Relaxed point defects in Zr3InN (Cmcm)

Each is one defect in a periodic cell, named by the atoms that it adds and removes. Nearby atoms may have rearranged, and its site needn't be the most stable one. Unless it was free, the lattice is the bulk crystal's, which may come from another functional.

One interstitial S atom (In14N14SZr42), relaxed in r2SCAN with the lattice free:
71
Lattice="0 0.0021 9.2003 11.8768 6.0276 0.0013 23.7535 24.1106 0.0053" pbc="T T T"
Zr 6.766 4.591 0.317
Zr 16.979 16.612 0.336
Zr 20.385 16.646 0.32
Zr 25.452 22.654 0.332
Zr 33.925 28.667 0.339
Zr 11.896 10.677 0.368
Zr 15.256 10.677 0.368
In 13.576 8.968 2.232
In 5.09 2.978 2.289
Zr 8.487 6.469 2.288
Zr 11.886 6.453 2.283
In 10.185 9.006 2.29
Zr 13.576 12.599 2.282
Zr 16.986 12.557 2.282
In 15.286 15.074 2.285
In 18.712 15.055 2.285
Zr 18.664 18.525 2.29
Zr 22.042 18.584 2.284
In 23.742 21.102 2.287
Zr 27.142 24.536 2.287
In 32.193 27.111 2.288
Zr 6.782 4.617 4.237
Zr 11.837 10.701 4.172
Zr 15.315 10.701 4.172
Zr 16.992 16.615 4.246
Zr 20.37 16.673 4.24
Zr 25.452 22.613 4.242
Zr 33.913 28.671 4.248
N 13.576 12.262 4.522
N 8.487 6.039 4.588
N 16.991 12.125 4.585
N 18.665 18.094 4.59
N 22.037 18.153 4.587
N 23.725 24.056 4.583
N 27.18 24.056 4.583
Zr 1.699 1.307 4.941
Zr 10.171 7.455 4.921
Zr 18.689 13.542 4.924
Zr 15.293 13.579 4.928
Zr 20.339 19.569 4.926
Zr 23.735 19.606 4.929
Zr 28.857 25.538 4.925
S 13.576 9.644 5.561
Zr 8.473 5.596 6.887
Zr 13.576 11.708 6.915
Zr 16.996 11.706 6.887
In 17.004 15.113 6.897
In 20.345 15.116 6.894
Zr 18.678 17.651 6.89
Zr 22.032 17.734 6.888
In 22.024 21.141 6.898
In 25.452 21.136 6.905
Zr 23.738 23.633 6.898
Zr 27.167 23.633 6.898
In 30.56 27.171 6.897
In 3.719 3.07 7.049
In 11.556 9.097 7.05
Zr 1.699 1.436 8.822
Zr 10.154 7.419 8.899
Zr 18.673 13.523 8.858
Zr 15.293 13.567 8.863
Zr 20.355 19.55 8.859
Zr 23.735 19.594 8.865
Zr 28.874 25.502 8.903
N 8.463 6.011 9.195
N 13.576 12.131 9.2
N 16.965 12.096 9.194
N 18.688 18.066 9.197
N 22.063 18.123 9.195
N 23.755 24.094 9.189
N 27.15 24.094 9.189
